Relaxed point defects in Ba2ScInTe5 (Cmc21)

Each is one defect in a periodic cell, named by the atoms that it adds and removes. Nearby atoms may have rearranged, and its site needn't be the most stable one. Unless it was free, the lattice is the bulk crystal's, which may come from another functional.

Sc in place of one Te atom (Ba12In6Sc7Te29, charge +1), loosely relaxed in r2SCAN+rVV10:
54
Lattice="-6.7121 -10.0275 0 6.7121 -10.0275 0 0 0 14.1004" pbc="T T T"
Te 0.003 -14.099 0.456
Te -2.195 -4.117 0.454
Te 2.2 -4.113 0.46
Te 0.01 -0.925 1.927
Te -2.318 -11.003 1.963
Te 2.324 -10.994 1.962
Sc -2.248 -14.154 2.298
Sc 2.259 -14.153 2.295
Sc 0 -4.228 2.334
Te -4.342 -6.986 2.455
Te 4.338 -6.986 2.459
Te -0.011 -7.044 2.618
In 0.003 -11.108 3.526
In -4.552 -11.146 3.67
In 4.561 -11.14 3.659
Te 0.009 -13.864 4.408
Te -2.267 -3.858 4.452
Te 2.28 -3.866 4.452
Ba 0.001 -17.3 4.683
Ba -2.273 -7.423 5.292
Ba 2.261 -7.429 5.284
Te -0.003 -9.981 6.003
Te -4.644 -9.915 6.198
Te 4.651 -9.908 6.188
Ba -2.219 -12.533 7.049
Ba 0.006 -2.722 7.011
Ba 2.227 -12.527 7.054
Te -0.002 -6.03 7.524
Te -1.952 -16.17 7.587
Te 1.941 -16.176 7.591
Sc -0.007 -18.499 7.907
Te -2.246 -8.999 8.987
Te 2.258 -9.004 8.995
Sc -2.218 -6.021 9.468
Sc 2.219 -6.019 9.467
Te -4.455 -13.172 9.556
Te 4.467 -13.162 9.555
Sc -0.018 -15.543 9.733
Te 0.001 -12.796 9.661
In -4.913 -8.954 10.249
In 4.916 -8.953 10.279
In 0.003 -8.97 10.604
Te -2.246 -16.178 11.506
Te 2.229 -16.183 11.486
Te 0.001 -6.179 11.481
Ba 0.005 -2.615 12.22
Ba -2.303 -12.611 12.277
Ba 2.307 -12.621 12.273
Te -4.514 -10.033 12.836
Te 4.507 -10.038 12.859
Te 0.001 -10.153 13.077
Ba 0.002 -17.606 14.016
Ba -2.218 -7.615 13.977
Ba 2.206 -7.615 13.988

Sc in place of one Te atom (Ba12In6Sc7Te29, charge +3), loosely relaxed in r2SCAN+rVV10:
54
Lattice="-6.7121 -10.0275 0 6.7121 -10.0275 0 0 0 14.1004" pbc="T T T"
Te -0.003 -14.058 0.437
Te -2.205 -4.095 0.433
Te 2.21 -4.095 0.437
Te 0.008 -0.934 1.932
Te 2.319 -10.956 1.991
Te -2.323 -10.95 1.993
Sc -2.244 -14.117 2.282
Sc 2.247 -14.115 2.277
Sc 0.002 -4.217 2.312
Te -4.325 -6.949 2.428
Te 4.322 -6.95 2.433
Te -0.011 -7.037 2.597
In -0.002 -11.065 3.56
In -4.565 -11.176 3.667
In 4.566 -11.176 3.652
Te 0.012 -13.838 4.388
Te -2.273 -3.88 4.438
Te 2.287 -3.882 4.441
Ba 0.001 -17.256 4.601
Ba -2.278 -7.452 5.226
Ba 2.262 -7.45 5.215
Te -0.002 -9.964 6.065
Te -4.679 -9.916 6.199
Te 4.673 -9.905 6.177
Ba -2.221 -12.548 7
Ba 2.224 -12.545 7.013
Ba 0.011 -2.784 6.975
Te 0 -6.127 7.527
Te -1.936 -16.229 7.59
Te 1.923 -16.239 7.608
Sc -0.013 -18.485 7.718
Te -2.365 -9.06 9.032
Te 2.375 -9.097 9.029
Sc 2.199 -6.015 9.449
Te -4.442 -13.212 9.532
Te 4.462 -13.187 9.539
Sc -2.184 -6.004 9.453
Te -0.001 -12.802 9.635
Sc -0.02 -15.541 9.71
In -4.887 -8.812 10.482
In 4.904 -8.847 10.476
In 0.004 -9.028 10.611
Te -2.245 -16.178 11.514
Te 2.233 -16.147 11.503
Te 0.007 -6.233 11.454
Ba 0.01 -2.701 12.193
Ba -2.296 -12.593 12.264
Ba 2.3 -12.583 12.265
Te -4.574 -10.053 12.919
Te 4.581 -10.06 12.925
Te -0.006 -10.155 13.098
Ba -2.198 -7.593 13.991
Ba 2.193 -7.604 14
Ba -0.002 -17.541 14.081

Sc in place of one Te atom (Ba12In6Sc7Te29, charge +5), loosely relaxed in r2SCAN+rVV10:
54
Lattice="-6.7121 -10.0275 0 6.7121 -10.0275 0 0 0 14.1004" pbc="T T T"
Te -2.195 -4.165 0.401
Te 2.198 -4.182 0.39
Sc -0.012 -11.858 1.115
Te 0.013 -1.128 1.84
Te -2.326 -10.658 1.943
Te 2.338 -10.736 1.941
Sc 0.007 -4.138 2.333
Sc -2.769 -14.63 2.473
Sc 2.755 -14.573 2.478
Te 4.384 -7.28 2.581
Te -4.403 -7.227 2.58
Te 0.001 -7.08 2.58
Te -0.021 -14.021 2.811
In 0.012 -9.818 3.429
In -4.566 -11.182 3.631
In 4.595 -11.181 3.635
Te -2.12 -3.901 4.505
Te 2.135 -3.9 4.508
Ba -0.003 -17.36 5.237
Ba -2.251 -7.414 5.407
Ba 2.241 -7.411 5.42
Te -4.513 -9.938 6.013
Te 4.512 -9.936 6.016
Te 0.001 -10.039 6.093
Ba -2.297 -12.454 7.1
Ba 2.303 -12.447 7.109
Ba 0.005 -2.414 7.098
Te -2.211 -15.875 7.499
Te 2.209 -15.866 7.493
Te -0.002 -5.897 7.567
Te 0.004 -19.016 8.931
Te -2.315 -9.056 8.931
Te 2.319 -9.054 8.934
Sc 0 -15.885 9.404
Sc -2.271 -5.898 9.394
Sc 2.265 -5.898 9.398
Te -4.544 -13.091 9.589
Te 4.554 -13.091 9.592
Te 0.003 -13.029 9.587
In -0.001 -8.892 10.419
In -4.524 -8.925 10.639
In 4.531 -8.92 10.636
Te -2.194 -16.21 11.531
Te 2.19 -16.209 11.525
Te -0.003 -6.281 11.491
Ba -2.369 -12.773 12.018
Ba 2.375 -12.765 12.019
Ba 0.005 -2.638 12.212
Te -0.009 -10.322 12.883
Te 4.456 -10.188 13.047
Te -4.452 -10.189 13.054
Ba 2.222 -7.649 13.945
Ba -2.233 -7.646 13.962
Ba -0.003 -17.737 14.089

Sc in place of one Te atom (Ba12In6Sc7Te29, charge -1), loosely relaxed in r2SCAN+rVV10:
54
Lattice="-6.7121 -10.0275 0 6.7121 -10.0275 0 0 0 14.1004" pbc="T T T"
Te 0.031 -14.225 0.434
Te 2.196 -4.178 0.432
Te -2.194 -4.185 0.463
Te -2.222 -11.196 1.689
Te 2.326 -11.058 1.896
Te 0.049 -1.093 1.87
Sc 2.258 -14.207 2.265
Sc -2.293 -14.138 2.321
Sc 0.056 -4.165 2.389
Te -4.329 -7.057 2.453
Te 4.37 -7.014 2.464
Te -0.039 -7.035 2.64
In -0.039 -11.183 3.388
In 4.586 -11.189 3.563
In -4.37 -10.619 3.709
Te 0.006 -13.917 4.387
Te 2.287 -3.731 4.432
Te -2.3 -3.89 4.461
Ba 0.037 -17.419 4.7
Ba 2.227 -7.314 5.245
Ba -2.36 -7.532 5.363
Te -0.051 -10.018 5.87
Te 4.517 -9.897 6.057
Te -4.833 -9.901 6.846
Ba -2.286 -12.501 7.037
Ba 2.191 -12.498 7.039
Ba -0.047 -2.698 6.986
Te -0.027 -6.019 7.52
Te -1.969 -16.115 7.578
Te 1.975 -16.047 7.567
Sc -0.171 -18.44 7.925
Te 2.197 -8.997 8.906
Te -2.307 -8.936 9.044
Sc -2.218 -5.962 9.468
Sc 2.24 -6.021 9.466
Te -4.466 -13.207 9.59
Te 4.46 -13.089 9.573
Te -0.004 -12.832 9.664
Sc 0.09 -15.618 9.757
In 4.853 -9.24 10.196
In -5.053 -8.685 10.235
In -0.003 -8.907 10.564
Te -2.193 -16.289 11.457
Te 0.034 -6.145 11.501
Te 2.35 -16.065 11.571
Ba -2.273 -12.685 12.304
Ba 2.29 -12.63 12.316
Ba -0.002 -2.616 12.277
Te -4.502 -10.027 12.705
Te 4.468 -10.071 12.851
Te 0.02 -10.142 13.001
Ba 0.003 -17.703 14.018
Ba -2.193 -7.675 13.991
Ba 2.205 -7.641 14.018

Sc in place of one Te atom (Ba12In6Sc7Te29, charge +2, atomic moments summing to 0.7 μB), loosely relaxed in r2SCAN+rVV10:
54
Lattice="-6.7121 -10.0275 0 6.7121 -10.0275 0 0 0 14.1004" pbc="T T T"
Te 0.002 -14.088 0.448
Te -2.202 -4.107 0.446
Te 2.205 -4.108 0.452
Te 0.007 -0.925 1.927
Te -2.319 -10.986 1.975
Te 2.321 -10.983 1.972
Sc -2.245 -14.143 2.292
Sc 2.254 -14.141 2.291
Sc 0 -4.226 2.326
Te -4.332 -6.973 2.444
Te 4.328 -6.974 2.447
Te -0.009 -7.04 2.606
In 0.002 -11.099 3.541
In -4.558 -11.159 3.667
In 4.562 -11.155 3.658
Te 0.01 -13.86 4.405
Te -2.268 -3.87 4.447
Te 2.281 -3.875 4.446
Ba 0.001 -17.29 4.641
Ba 2.256 -7.439 5.245
Ba -2.267 -7.435 5.256
Te -0.002 -9.976 6.026
Te -4.648 -9.917 6.201
Te 4.649 -9.913 6.191
Ba -2.216 -12.537 7.031
Ba 2.226 -12.533 7.04
Ba 0.005 -2.758 6.994
Te 0.001 -6.081 7.528
Te -1.939 -16.19 7.587
Te 1.93 -16.192 7.596
Sc -0.008 -18.492 7.826
Te -2.312 -9.024 9.009
Te 2.314 -9.045 9.006
Te -4.449 -13.183 9.548
Te 4.464 -13.169 9.549
Sc -2.21 -6.001 9.458
Sc 2.216 -6.005 9.456
Sc -0.015 -15.533 9.721
Te 0.001 -12.791 9.653
In -4.914 -8.869 10.361
In 4.913 -8.892 10.368
In 0.001 -8.987 10.604
Te -2.24 -16.185 11.508
Te 2.23 -16.171 11.496
Te 0.003 -6.202 11.466
Ba 0.006 -2.656 12.214
Ba -2.298 -12.611 12.274
Ba 2.304 -12.607 12.272
Te -4.54 -10.041 12.86
Te 4.541 -10.046 12.874
Te -0.002 -10.153 13.078
Ba -2.208 -7.606 13.989
Ba 2.201 -7.612 13.999
Ba -0.001 -17.582 14.054

Sc in place of one Te atom (Ba12In6Sc7Te29, charge +4, atomic moments summing to 0.7 μB), loosely relaxed in r2SCAN+rVV10:
54
Lattice="-6.7121 -10.0275 0 6.7121 -10.0275 0 0 0 14.1004" pbc="T T T"
Te -2.132 -4.272 0.381
Te 2.158 -4.264 0.37
Sc 0.007 -11.963 1.339
Te 2.593 -11.155 1.744
Te -2.555 -11.072 1.792
Te 0.012 -1.161 1.813
Sc 0.015 -4.219 2.309
Sc -2.723 -14.348 2.48
Sc 2.731 -14.333 2.48
Te 4.392 -7.077 2.543
Te -0.009 -7.218 2.573
Te -4.407 -7.062 2.551
In 0.007 -10.007 3.345
Te -0.006 -13.865 3.379
In -4.634 -11.217 3.645
In 4.651 -11.226 3.635
Te -2.067 -3.934 4.521
Te 2.084 -3.928 4.523
Ba -0.008 -17.277 5.177
Ba -2.261 -7.399 5.365
Ba 2.243 -7.394 5.369
Te -0.004 -10.001 6.035
Te -4.526 -9.909 5.983
Te 4.516 -9.911 5.968
Ba -2.29 -12.426 7.083
Ba 2.293 -12.419 7.09
Ba 0 -2.388 7.132
Te -2.23 -15.851 7.498
Te 2.219 -15.842 7.489
Te -0.006 -5.881 7.563
Te 0 -18.93 8.826
Te -2.287 -9.031 8.929
Te 2.291 -9.026 8.93
Sc -0.003 -15.836 9.398
Sc -2.265 -5.883 9.396
Sc 2.25 -5.882 9.403
Te -4.517 -13.071 9.598
Te 4.523 -13.071 9.603
Te 0.004 -12.979 9.607
In 0.001 -8.959 10.504
In -4.552 -8.885 10.562
In 4.554 -8.879 10.564
Te -2.197 -16.184 11.523
Te 2.189 -16.189 11.519
Te -0.009 -6.31 11.502
Ba -2.367 -12.738 12.082
Ba 2.371 -12.738 12.09
Ba 0.004 -2.676 12.205
Te -0.006 -10.326 13.013
Te -4.511 -10.16 12.953
Te 4.506 -10.156 12.954
Ba -2.271 -7.714 14.013
Ba 2.256 -7.713 14.012
Ba -0.004 -17.724 14.094

Sc in place of one Te atom (Ba12In6Sc7Te29, charge -2, atomic moments summing to 0.7 μB), relaxed in r2SCAN+rVV10:
54
Lattice="-6.7121 -10.0275 0 6.7121 -10.0275 0 0 0 14.1004" pbc="T T T"
Te 0.051 -14.26 0.412
Te 2.2 -4.173 0.429
Te -2.195 -4.177 0.46
Te -2.161 -11.239 1.62
Te 2.349 -11.057 1.885
Te 0.062 -1.078 1.909
Sc 2.257 -14.206 2.263
Sc -2.277 -14.135 2.304
Sc 0.064 -4.151 2.391
Te -4.345 -7.05 2.473
Te 4.374 -7.014 2.462
Te -0.061 -7.024 2.634
In -0.02 -11.182 3.357
In 4.588 -11.179 3.586
In -4.281 -10.575 3.685
Te 0.011 -13.905 4.384
Te 2.29 -3.713 4.402
Te -2.303 -3.895 4.45
Ba 0.012 -17.393 4.738
Ba 2.204 -7.319 5.231
Ba -2.383 -7.578 5.377
Te -0.04 -10.023 5.84
Te 4.488 -9.905 6.073
Te -4.879 -9.91 6.771
Ba -2.304 -12.464 7.045
Ba -0.061 -2.688 6.976
Ba 2.191 -12.477 7.053
Te -2.045 -16.061 7.534
Te -0.041 -6.024 7.517
Te 2.008 -16.062 7.577
Sc -0.107 -18.346 8.025
Te 2.227 -8.978 8.902
Te -2.282 -8.957 9.02
Sc 2.265 -6.008 9.443
Sc -2.25 -5.979 9.462
Te -4.491 -13.189 9.593
Te 4.459 -13.102 9.577
Te -0.023 -12.874 9.632
Sc 0.024 -15.737 9.763
In 4.882 -9.125 10.251
In -5.009 -8.793 10.275
In 0.016 -8.908 10.54
Te -2.267 -16.241 11.519
Te 0.015 -6.153 11.491
Te 2.338 -16.104 11.593
Ba -2.256 -12.682 12.284
Ba 2.276 -12.649 12.277
Ba -0.004 -2.61 12.279
Te -4.478 -10.059 12.788
Te 4.459 -10.074 12.861
Te 0.027 -10.136 12.981
Ba 0.006 -17.722 14.038
Ba -2.201 -7.672 14.001
Ba 2.198 -7.645 14.035

Sc in place of one Ba atom (Ba11In6Sc7Te30, charge +1), relaxed in r2SCAN+rVV10:
54
Lattice="-6.7121 -10.0275 0 6.7121 -10.0275 0 0 0 14.1004" pbc="T T T"
Te 0.006 -14.56 0.291
Te -2.243 -4.16 0.418
Te 2.252 -4.158 0.422
Sc -0.001 -17.524 0.474
Te -2.201 -11.177 1.79
Te 2.222 -11.175 1.788
Te 0.012 -1.153 1.848
Sc -2.221 -14.255 2.281
Sc 2.234 -14.258 2.279
Sc 0.004 -4.279 2.316
Te -4.606 -7.171 2.39
Te 4.607 -7.168 2.392
Te -0.003 -7.122 2.512
In -4.443 -11.281 3.484
In 4.46 -11.279 3.482
In 0.009 -11.179 3.501
Te 0.007 -13.938 4.326
Te -2.271 -3.97 4.367
Te 2.28 -3.969 4.371
Ba -2.249 -7.413 5.193
Ba 2.254 -7.415 5.188
Ba -0.002 -17.416 5.261
Te -4.47 -9.981 5.878
Te 0.006 -9.956 5.937
Te 4.478 -9.985 5.88
Ba 0.009 -2.442 7.037
Ba -2.23 -12.446 7.059
Ba 2.243 -12.446 7.059
Te -2.241 -15.881 7.457
Te 2.247 -15.879 7.453
Te 0.005 -5.89 7.452
Te 0.004 -18.956 8.879
Te -2.278 -8.97 8.95
Te 2.29 -8.973 8.955
Sc 0.004 -15.799 9.377
Sc -2.244 -5.792 9.365
Sc 2.249 -5.791 9.365
Te -4.48 -12.96 9.636
Te 4.5 -12.958 9.635
Te 0.01 -12.955 9.65
In 0.004 -8.874 10.553
In -4.532 -8.787 10.621
In 4.543 -8.791 10.626
Te -2.24 -16.076 11.407
Te 2.248 -16.074 11.409
Te 0.002 -6.127 11.425
Ba -2.287 -12.571 12.284
Ba 2.302 -12.56 12.282
Ba 0.007 -2.59 12.295
Te 0 -10.085 13.009
Te -4.718 -9.823 13.147
Te 4.723 -9.821 13.156
Ba -2.239 -7.555 13.964
Ba 2.24 -7.553 13.967

In in place of one Te atom (Ba12In7Sc6Te29, charge +1), relaxed in r2SCAN+rVV10:
54
Lattice="-6.7121 -10.0275 0 6.7121 -10.0275 0 0 0 14.1004" pbc="T T T"
Te -2.262 -4.214 0.428
Te -0.004 -14.226 0.455
Te 2.202 -4.188 0.476
Te 2.314 -11.135 1.791
Te -0.017 -1.093 1.827
Te -2.247 -11.098 1.863
Sc 2.221 -14.281 2.319
Sc -2.251 -14.25 2.334
Sc -0.025 -4.263 2.331
Te -4.487 -7.104 2.543
Te 4.415 -7.065 2.542
Te -0.049 -7.092 2.578
In 0.061 -11.159 3.445
In 4.487 -11.179 3.541
In -4.512 -11.147 3.528
Te 0.001 -13.892 4.398
Te -2.3 -3.915 4.419
Te 2.219 -3.866 4.404
Ba -0.087 -17.39 5.104
Ba -2.296 -7.41 5.24
Ba 2.21 -7.364 5.229
Te 0.029 -9.952 5.885
Te 4.47 -9.959 5.994
Te -4.594 -9.928 5.997
Ba -2.249 -12.367 6.924
Ba -0.066 -2.525 6.937
Ba 2.197 -12.504 7.005
Te -2.264 -15.802 7.496
Te -0.072 -5.903 7.514
Te 1.97 -16.13 7.617
Te 2.434 -8.824 8.847
Te -1.972 -8.953 8.898
In 0.788 -18.257 9.349
Sc 2.167 -5.875 9.358
Sc -2.297 -5.897 9.484
Sc -0.302 -15.42 9.558
Te 4.437 -13.098 9.578
Te -4.51 -12.909 9.585
Te -0.071 -12.676 9.635
In -4.178 -10.124 10.18
In 4.829 -8.503 10.341
In 0.235 -8.916 10.577
Te 2.006 -16.306 11.36
Te -2.454 -15.963 11.507
Te -0.041 -6.158 11.465
Ba 2.25 -12.715 12.268
Ba -0.049 -2.658 12.331
Ba -2.23 -12.62 12.467
Te 4.479 -9.989 12.683
Te -4.491 -10.127 12.945
Te 0.047 -10.106 13.019
Ba -2.264 -7.646 14.021
Ba -0.024 -17.669 14.063
Ba 2.225 -7.628 14.087

In in place of one Te atom (Ba12In7Sc6Te29, charge +3), loosely relaxed in r2SCAN+rVV10:
54
Lattice="-6.7121 -10.0275 0 6.7121 -10.0275 0 0 0 14.1004" pbc="T T T"
Te -2.194 -4.174 0.44
Te 2.211 -4.18 0.441
In 0.009 -14.868 1.237
Te 0.01 -1.091 1.748
Te -2.249 -11.197 1.778
Te 2.263 -11.185 1.78
Sc 0.009 -4.253 2.32
Te -2.088 -16.857 2.366
Te 2.104 -16.849 2.381
Te 0 -7.112 2.532
Sc -2.694 -14.058 2.597
Sc 2.71 -14.058 2.593
In 0.003 -11.006 3.442
In -4.521 -11.131 3.471
In 4.533 -11.121 3.469
Te 0.006 -13.853 4.134
Te -2.033 -3.809 4.547
Te 2.046 -3.819 4.55
Ba 0.003 -17.31 5.228
Ba -2.224 -7.329 5.236
Ba 2.227 -7.337 5.234
Te -4.463 -9.859 5.855
Te 0.003 -9.93 5.92
Te 4.478 -9.863 5.862
Ba -2.254 -12.366 7.108
Ba 2.265 -12.364 7.111
Ba 0.014 -2.256 7.202
Te -2.237 -15.823 7.46
Te 2.243 -15.818 7.458
Te 0.005 -5.784 7.476
Te 0.007 -18.939 8.848
Te -2.214 -8.922 8.842
Te 2.224 -8.926 8.846
Sc 0.005 -15.815 9.348
Sc -2.231 -5.809 9.366
Sc 2.239 -5.81 9.366
Te 0.008 -12.983 9.632
Te -4.434 -13.005 9.668
Te 4.458 -13.005 9.665
In -4.449 -8.933 10.494
In 4.461 -8.929 10.492
In 0.002 -8.959 10.558
Te 0.003 -6.198 11.433
Te -2.202 -16.225 11.458
Te 2.207 -16.224 11.458
Ba 0.011 -2.682 12.249
Ba -2.201 -12.8 12.274
Ba 2.222 -12.787 12.268
Te -4.362 -10.213 12.904
Te 4.38 -10.208 12.902
Te 0 -10.195 13.002
Ba 0.011 -17.98 13.772
Ba -2.219 -7.615 13.981
Ba 2.222 -7.62 13.985

In in place of one Te atom (Ba12In7Sc6Te29, charge -1), relaxed in r2SCAN+rVV10:
54
Lattice="-6.7121 -10.0275 0 6.7121 -10.0275 0 0 0 14.1004" pbc="T T T"
Te 0.002 -14.227 0.439
Te -2.222 -4.203 0.452
Te 2.209 -4.171 0.465
Te -2.16 -11.114 1.783
Te 2.29 -11.111 1.777
Te -0.023 -1.105 1.831
Sc 2.235 -14.267 2.31
Sc -2.242 -14.244 2.312
Sc 0.008 -4.253 2.358
Te -4.454 -7.082 2.554
Te -0.026 -7.089 2.613
Te 4.402 -7.062 2.552
In -4.434 -11.167 3.435
In 0.062 -11.161 3.458
In 4.469 -11.197 3.529
Te 0.003 -13.889 4.399
Te -2.282 -3.922 4.427
Te 2.265 -3.872 4.412
Ba -0.061 -17.362 5.086
Ba -2.291 -7.411 5.318
Ba 2.233 -7.368 5.313
Te -4.59 -9.96 5.89
Te 0.027 -9.968 5.912
Te 4.503 -9.972 5.972
Ba 2.233 -12.515 7.029
Ba -0.019 -2.532 6.986
Ba -2.266 -12.351 7.052
Te -2.209 -15.803 7.537
Te -0.048 -5.898 7.531
Te 2.031 -16.092 7.644
In 0.255 -18.776 8.267
Te 2.429 -8.784 8.925
Te -2.132 -8.985 8.996
Sc 2.225 -5.801 9.42
Sc -2.293 -5.954 9.487
Sc -0.166 -15.617 9.622
Te 4.453 -13.103 9.596
Te -4.514 -12.918 9.62
Te -0.002 -12.827 9.642
In -4.667 -9.344 10.407
In 4.947 -8.563 10.41
In 0.169 -8.886 10.528
Te 2.119 -16.298 11.465
Te -0.035 -6.146 11.497
Te -2.382 -15.965 11.577
Ba 2.276 -12.729 12.285
Ba -2.25 -12.576 12.329
Ba -0.025 -2.611 12.304
Te 4.452 -10.02 12.792
Te 0.053 -10.106 12.976
Te -4.478 -10.124 13.096
Ba -2.245 -7.634 14.02
Ba -0.026 -17.679 14.072
Ba 2.226 -7.618 14.06

In in place of one Te atom (Ba12In7Sc6Te29, charge -3), relaxed in r2SCAN+rVV10:
54
Lattice="-6.7121 -10.0275 0 6.7121 -10.0275 0 0 0 14.1004" pbc="T T T"
Te -0.044 -14.351 0.458
Te -2.235 -4.247 0.465
Te 2.227 -4.238 0.499
Te 2.098 -11.275 1.599
Te -2.291 -11.12 1.751
Te -0.068 -1.102 1.896
Sc -2.24 -14.282 2.329
Sc 2.264 -14.19 2.365
Sc -0.09 -4.145 2.42
Te -4.456 -7.058 2.541
Te 4.496 -7.131 2.584
Te 0.034 -7.026 2.608
In -0.015 -11.175 3.342
In -4.51 -11.172 3.457
In 4.244 -10.561 3.634
Te -0.024 -13.85 4.418
Te 2.282 -3.874 4.442
Te -2.261 -3.7 4.422
Ba 0.085 -17.251 5.225
Ba 2.365 -7.431 5.346
Ba -2.202 -7.227 5.259
Te 0.049 -9.919 5.774
Te -4.42 -9.902 5.884
Te 4.95 -9.74 6.563
Ba -2.17 -12.33 7.019
Ba 2.38 -12.21 7.044
Ba 0.114 -2.508 7.002
Te -2.225 -15.733 7.519
Te 2.258 -15.655 7.477
Te 0.026 -5.884 7.576
In -0.178 -18.5 8.703
Te -2.344 -8.806 8.818
Te 2.154 -8.906 8.968
Sc 0.041 -15.638 9.493
Sc 2.34 -5.956 9.466
Sc -2.342 -5.83 9.464
Te -4.404 -13.035 9.645
Te 0.034 -12.775 9.608
Te 4.553 -12.913 9.687
In -4.824 -10.022 9.889
In 4.639 -9.714 10.343
In -0.155 -8.88 10.493
Te -2.205 -16.218 11.448
Te 2.207 -16.179 11.419
Te -0.009 -6.141 11.501
Ba -2.232 -12.768 12.347
Ba 2.203 -12.767 12.349
Ba 0.024 -2.642 12.443
Te -4.434 -10.095 12.722
Te -0.029 -10.112 12.926
Te 4.384 -10.194 13.097
Ba 0.014 -17.765 13.958
Ba -2.254 -7.652 14.032
Ba 2.227 -7.645 14.031

In in place of one Te atom (Ba12In7Sc6Te29, charge +2, atomic moments summing to 0.6 μB), relaxed in r2SCAN+rVV10:
54
Lattice="-6.7121 -10.0275 0 6.7121 -10.0275 0 0 0 14.1004" pbc="T T T"
Te -2.261 -4.198 0.43
Te 0.003 -14.212 0.46
Te 2.207 -4.195 0.473
Te 2.291 -11.123 1.794
Te -0.032 -1.084 1.843
Te -2.288 -11.083 1.87
Sc 2.229 -14.263 2.325
Sc -2.246 -14.242 2.341
Sc -0.026 -4.254 2.336
Te -4.485 -7.089 2.539
Te 4.421 -7.053 2.538
Te -0.042 -7.084 2.572
In 0.033 -11.141 3.445
In 4.463 -11.167 3.546
In -4.542 -11.143 3.553
Te 0.007 -13.876 4.396
Te -2.297 -3.904 4.421
Te 2.226 -3.868 4.402
Ba -0.079 -17.391 5.088
Ba -2.292 -7.403 5.207
Ba 2.217 -7.361 5.205
Te 0.026 -9.941 5.893
Te -4.587 -9.923 6.028
Te 4.48 -9.949 6
Ba -2.237 -12.398 6.887
Ba -0.064 -2.538 6.915
Ba 2.205 -12.482 6.997
Te -2.24 -15.841 7.511
Te -0.064 -5.921 7.519
Te 1.976 -16.097 7.605
Te -2.04 -8.935 8.843
Te 2.382 -8.877 8.837
In 0.809 -18.244 9.355
Sc 2.173 -5.909 9.352
Sc -0.252 -15.374 9.538
Sc -2.298 -5.86 9.477
Te 4.453 -13.071 9.579
Te -4.491 -12.922 9.576
Te -0.081 -12.645 9.629
In -4.138 -10.189 10.207
In 4.756 -8.607 10.359
In 0.164 -8.911 10.58
Te 2.012 -16.294 11.362
Te -2.405 -16.028 11.485
Te -0.033 -6.163 11.451
Ba 2.251 -12.703 12.268
Ba -0.036 -2.699 12.34
Ba -2.213 -12.667 12.481
Te 4.533 -10.015 12.729
Te -4.496 -10.115 12.93
Te 0.032 -10.105 13.014
Ba -2.254 -7.62 14.043
Ba -0.023 -17.629 14.092
Ba 2.227 -7.63 14.099

In in place of one Ba atom (Ba11In7Sc6Te30, charge +1), relaxed in r2SCAN+rVV10:
54
Lattice="-6.7121 -10.0275 0 6.7121 -10.0275 0 0 0 14.1004" pbc="T T T"
Te 0.005 -14.171 0.461
Te -2.231 -4.171 0.576
Te 2.24 -4.161 0.584
Te -2.182 -11.071 1.831
Te 2.202 -11.073 1.829
Te 0.007 -0.774 1.932
Sc -2.141 -14.139 2.395
Sc 2.156 -14.145 2.391
Sc 0 -4.352 2.435
Te -0.007 -7.127 2.617
Te -4.547 -7.025 2.591
Te 4.533 -7.021 2.595
In -4.38 -11.263 3.508
In 4.389 -11.267 3.512
In 0.009 -11.267 3.584
In -0.008 -18.496 3.884
Te 0.006 -13.96 4.483
Te -2.24 -3.858 4.493
Te 2.252 -3.852 4.494
Ba -2.288 -7.341 5.306
Ba 2.274 -7.336 5.305
Te -4.71 -9.736 5.771
Te 4.685 -9.738 5.776
Te -0.003 -9.921 5.946
Ba -2.255 -12.392 7.116
Ba 2.258 -12.39 7.119
Ba 0.001 -2.382 7.107
Te -2.228 -15.85 7.505
Te 2.226 -15.847 7.507
Te -0.002 -5.827 7.502
Te -0.003 -18.908 8.878
Te 2.259 -8.952 8.868
Te -2.265 -8.946 8.868
Sc -0.003 -15.816 9.34
Sc -2.273 -5.785 9.373
Sc 2.27 -5.784 9.369
Te -4.486 -12.96 9.658
Te 0 -12.963 9.652
Te 4.494 -12.959 9.659
In -0.003 -8.904 10.517
In -4.492 -8.892 10.562
In 4.484 -8.896 10.56
Te -2.262 -16.178 11.476
Te 2.254 -16.177 11.48
Te -0.003 -6.185 11.462
Ba -2.255 -12.695 12.303
Ba 2.256 -12.69 12.297
Ba 0.003 -2.698 12.32
Te -4.49 -10.118 13.004
Te -0.005 -10.119 12.968
Te 4.482 -10.116 13.007
Ba -0.005 -17.571 13.905
Ba 2.225 -7.614 14.047
Ba -2.237 -7.62 14.052

In in place of one Sc atom (Ba12In7Sc5Te30, charge -2), loosely relaxed in r2SCAN+rVV10:
54
Lattice="-6.7121 -10.0275 0 6.7121 -10.0275 0 0 0 14.1004" pbc="T T T"
Ba -2.24 -7.65 -0.001
Te 0.002 -14.208 0.414
Te -2.237 -4.183 0.431
Te 2.242 -4.18 0.431
Te -2.241 -11.087 1.818
Te 2.258 -11.091 1.814
Te 0.005 -1.052 1.779
Sc -2.234 -14.263 2.313
Sc 2.241 -14.26 2.314
Sc 0.004 -4.221 2.309
Te -4.521 -7.057 2.594
Te 4.514 -7.058 2.595
Te -0.001 -7.05 2.575
In -4.493 -11.17 3.478
In 0.007 -11.166 3.481
In 4.503 -11.175 3.48
Te 0.001 -13.883 4.383
Te -2.229 -3.864 4.366
Te 2.231 -3.862 4.362
Ba -2.234 -7.377 5.234
Ba 2.232 -7.372 5.234
Ba -0.004 -17.305 5.434
Te 0.004 -9.953 5.911
Te -4.492 -9.948 5.905
Te 4.494 -9.947 5.905
Ba -2.251 -12.434 7.077
Ba 2.26 -12.427 7.078
Ba 0.003 -2.451 7.06
Te 0.004 -5.866 7.433
Te -2.407 -15.837 7.457
Te 2.412 -15.832 7.454
Te 0.005 -19.208 8.861
Te -2.254 -8.983 8.874
Te 2.26 -8.974 8.872
Sc -2.173 -5.87 9.386
Sc 2.181 -5.87 9.389
In 0.007 -15.693 9.47
Te -4.485 -13.03 9.633
Te 4.494 -13.032 9.634
Te 0.001 -12.581 9.633
In 0.004 -9.127 10.512
In -4.513 -8.76 10.512
In 4.521 -8.762 10.513
Te 0.002 -6.288 11.451
Te -2.474 -16.191 11.572
Te 2.479 -16.188 11.571
Ba -2.24 -12.678 12.242
Ba 2.246 -12.676 12.243
Ba 0.003 -2.696 12.238
Te -4.49 -10.112 12.918
Te 4.482 -10.111 12.921
Te -0.003 -10.133 13.061
Ba -0.003 -17.63 14.024
Ba 2.233 -7.65 14.097
